Relaxed structures: Pnma SrNbO3(010) on Pm-3m NbRh3(100)

1 cell of SrNbO3(010) on 2 of NbRh3(100), with [001] along [011]; the film is strained by −3.8% and −4.0% in the plane and +3.4% along its normal. The learned potential PET-MAD placed the film on the substrate, for up to three pairs of terminations. DFT then relaxed up to 6 Å on each side of the interface, with the rest of the substrate held and the rest of the film rigid, and the same atoms of each slab alone.

The interface (12 Nb, 18 O, 18 Rh and 6 Sr atoms), relaxed in r2SCAN+rVV10:
54
Lattice="3.8597 3.8597 0 -3.8597 3.8597 0 0 0 35.84" pbc="T T F"
Rh 0.002 1.93 6.866
Rh -1.927 3.857 6.866
Rh 1.933 3.857 6.866
Rh 0.002 5.789 6.866
Nb 0 0 8.622
Nb 0 3.859 8.622
Rh -1.93 5.788 8.664
Rh 1.93 5.788 8.664
Rh 0.001 1.929 10.599
Rh -1.931 3.859 10.6
Rh 1.929 3.859 10.6
Rh 0.001 5.788 10.599
Rh -1.93 1.929 12.518
Rh 1.93 1.929 12.524
Nb 0 3.86 12.497
Nb 3.859 3.858 12.497
Rh -0.009 1.93 14.474
Rh -1.93 3.831 14.463
Rh 1.929 3.887 14.463
Rh 0.008 5.789 14.474
Nb 0 0.004 16.293
Rh 1.931 1.93 16.306
Nb -0.002 3.858 16.295
Rh 1.926 5.788 16.46
O -0.001 0.009 18.531
Nb 1.932 3.703 18.459
O 0.002 3.85 18.542
Nb -1.929 3.996 18.461
O 1.918 5.783 18.549
O -1.926 5.781 19.314
Sr -0.101 1.925 20.586
Sr 0.094 5.782 20.594
O -1.936 3.661 20.754
O 1.958 4.037 20.754
O 1.513 1.92 22.683
Nb -1.923 3.847 22.735
Nb 1.93 3.85 22.733
O 0.001 4.271 22.735
O 0.001 7.297 22.799
O -1.517 1.92 22.872
Sr 0.033 1.883 24.805
O 1.891 3.825 24.831
O -1.876 3.893 24.831
Sr 0.037 5.755 24.805
O -1.462 1.924 26.874
O 1.48 1.924 26.944
Nb -1.917 3.855 26.927
Nb 1.939 3.853 26.925
O 0.01 7.259 26.861
O 0.01 4.315 26.957
Sr -0.014 1.942 28.956
O -1.954 3.804 28.987
O 1.989 3.871 28.985
Sr 0 5.819 28.956

The strained slab of Pnma SrNbO3(010) alone (6 Nb, 18 O and 6 Sr atoms), relaxed in r2SCAN+rVV10:
30
Lattice="3.8597 3.8597 0 -3.8597 3.8597 0 0 0 24" pbc="T T F"
O 0.005 0.271 6.812
O 1.662 5.788 6.823
O 0.005 3.596 6.858
Nb -1.929 3.857 6.903
Nb 1.937 3.862 6.902
O -1.66 5.788 6.857
Sr 0.008 1.927 8.807
Sr 0.006 5.784 8.807
O -1.946 3.83 8.884
O 1.968 3.87 8.884
O 1.527 1.918 10.911
O 0.012 4.264 10.902
O -1.507 1.919 10.963
Nb -1.914 3.849 10.956
Nb 1.94 3.846 10.955
O 0.012 7.299 10.973
Sr 0.032 1.882 13.003
O 1.889 3.824 13.029
O -1.878 3.891 13.029
Sr 0.036 5.754 13.003
O -1.464 1.923 15.072
O 1.478 1.923 15.142
Nb -1.919 3.854 15.124
Nb 1.937 3.852 15.123
O 0.009 7.258 15.059
O 0.009 4.314 15.155
Sr -0.015 1.941 17.153
O -1.955 3.803 17.184
O 1.987 3.869 17.183
Sr -0.002 5.818 17.154

The interface (12 Nb, 18 O, 18 Rh and 6 Sr atoms), relaxed in r2SCAN+rVV10:
54
Lattice="3.8597 3.8597 0 -3.8597 3.8597 0 0 0 35.84" pbc="T T F"
Rh -1.93 1.93 6.777
Rh 1.93 1.93 6.777
Nb -3.857 3.859 6.823
Nb 0.002 3.859 6.823
Rh -0.001 1.928 8.635
Rh -1.932 3.86 8.636
Rh 1.928 3.86 8.636
Rh -0.001 5.788 8.635
Nb -0.001 0.001 10.623
Rh -1.929 1.93 10.585
Rh 1.93 1.93 10.585
Nb -0.001 3.86 10.623
Rh 0 1.93 12.52
Rh -1.93 3.86 12.52
Rh 1.929 3.86 12.476
Rh 0 5.79 12.476
Rh 1.968 1.968 14.417
Rh 1.892 5.752 14.417
Nb 0.002 3.863 14.538
Nb 3.858 3.858 14.537
Rh 0.001 1.93 16.306
Rh -1.93 3.859 16.306
Rh 1.928 3.863 16.37
Rh -0.003 5.792 16.37
Nb -1.818 2.036 18.315
Nb -2.035 5.68 18.315
O 1.927 3.858 18.542
O 0.002 5.794 18.54
O 0.003 1.927 19.139
O -1.926 3.858 19.137
Sr 3.813 3.815 20.559
Sr 0.046 3.909 20.557
O 1.803 5.649 20.914
O -1.782 5.911 20.914
O 0 2.346 22.818
O -2.341 3.863 22.828
Nb -1.923 5.795 22.8
Nb 1.928 5.784 22.801
O 2.33 3.864 22.996
O -0.001 5.395 23.006
O 1.886 1.899 24.948
O -1.881 1.966 24.948
Sr 0.033 3.829 24.921
Sr 0.029 7.676 24.922
Nb -1.921 1.928 27.043
O 2.394 3.857 26.99
O 0.006 5.332 26.977
Nb -1.925 5.787 27.042
O 0.006 2.388 27.074
O -2.384 3.857 27.061
Sr -0.004 3.893 29.073
Sr 3.842 3.875 29.072
O 1.902 5.737 29.103
O -1.875 5.804 29.102

The interface (12 Nb, 18 O, 18 Rh and 6 Sr atoms), relaxed in r2SCAN+rVV10:
54
Lattice="3.8597 3.8597 0 -3.8597 3.8597 0 0 0 35.84" pbc="T T F"
Rh 0.002 1.93 6.805
Rh -1.927 3.857 6.805
Rh 1.933 3.857 6.805
Rh 0.002 5.789 6.805
Nb 0 0 8.561
Nb 0 3.859 8.561
Rh -1.93 5.788 8.603
Rh 1.93 5.788 8.603
Rh 0.001 1.929 10.538
Rh -1.931 3.859 10.539
Rh 1.929 3.859 10.539
Rh 0.001 5.788 10.538
Rh -1.929 1.93 12.443
Rh -1.93 5.789 12.443
Nb 0 -0.001 12.455
Nb 0 3.859 12.455
Rh -0.001 1.93 14.377
Rh -1.929 3.861 14.378
Rh 1.93 3.858 14.375
Rh 0.002 5.789 14.376
Rh 1.932 1.931 16.155
Rh 1.929 5.787 16.155
Nb 0.003 0.003 16.41
Nb -0.001 3.858 16.41
O -3.846 3.868 18.758
O -0.007 3.852 18.758
Sr -1.93 1.939 18.867
Sr 1.927 1.934 18.867
Nb -3.858 3.859 20.8
Nb 0.005 3.862 20.8
O 1.933 4.214 20.849
O 0.355 1.931 20.884
O -1.926 3.509 20.889
O -0.35 5.79 20.854
Sr -1.913 1.92 22.894
O 3.831 3.843 22.907
O 0.03 3.886 22.908
Sr -1.918 5.773 22.895
O 0.432 1.935 24.95
O -1.93 3.434 24.938
Nb -0.003 0.002 24.968
Nb 0.005 3.867 24.969
O 1.931 4.308 25.026
O -0.441 5.794 25.016
O 0.026 0.029 27.041
O -0.032 3.842 27.042
Sr -1.937 1.944 27.121
Sr 1.924 1.947 27.122
Nb -0.006 0.024 29.035
Nb -0.013 3.879 29.035
O -0.212 1.949 29.096
O 1.92 3.683 29.053
O -1.939 4.082 29.104
O 0.186 5.809 29.053

The strained slab of Pnma SrNbO3(010) alone (6 Nb, 18 O and 6 Sr atoms), relaxed in r2SCAN+rVV10:
30
Lattice="3.8597 3.8597 0 -3.8597 3.8597 0 0 0 24" pbc="T T F"
Sr 1.919 1.941 6.832
Sr -1.928 1.961 6.831
O -0.02 3.842 6.852
O -3.825 3.877 6.852
Nb 0.001 0.007 8.875
O 0.456 1.938 8.912
O -1.927 3.416 8.921
Nb 0.005 3.869 8.875
O 1.933 4.324 8.867
O -0.452 5.798 8.876
Sr -1.913 1.925 10.991
O 0.031 3.895 10.98
O 3.828 3.85 10.979
Sr -1.917 5.78 10.992
O 0.432 1.943 13.033
O -1.93 3.442 13.022
Nb -0.003 0.01 13.052
Nb 0.005 3.874 13.052
O 1.93 4.316 13.11
O -0.442 5.801 13.1
O 0.026 0.037 15.125
O -0.032 3.85 15.125
Sr -1.938 1.952 15.205
Sr 1.923 1.954 15.205
Nb -0.007 0.032 17.118
O 1.92 3.691 17.137
Nb -0.014 3.886 17.119
O 0.186 5.816 17.137
O -0.212 1.956 17.179
O -1.939 4.089 17.188
